Relaxed structures from a DFT study of gaseous Te(CF3); name: (trifluoromethyl)tellurium

They can include metastable forms and fragments. An ion may have rearranged or come apart. Learned potentials proposed many of the starting structures.

The neutral form of Te(CF3) (1 C, 3 F and 1 Te atoms, doublet), relaxed in ωB97X-D3(BJ):
5
pbc="F F F"
Te 0.411 0.335 -1.949
F 1.079 -0.298 0.847
C -0.024 -0.033 0.133
F -0.602 1.06 0.661
F -0.863 -1.064 0.308

The cation of Te(CF3) (1 C, 3 F and 1 Te atoms, charge +1, triplet), relaxed in ωB97X-D3(BJ):
5
pbc="F F F"
Te 0.423 0.343 -1.953
F 1.088 -0.3 0.813
C -0.044 -0.036 0.202
F -0.602 1.052 0.683
F -0.866 -1.059 0.255

The anion of Te(CF3) (1 C, 3 F and 1 Te atoms, charge -1, singlet), relaxed in ωB97X-D3(BJ):
5
pbc="F F F"
Te 0.327 0.358 -1.993
F 1.118 -0.303 0.801
C -0.014 -0.016 0.088
F -0.582 1.032 0.763
F -0.849 -1.071 0.342
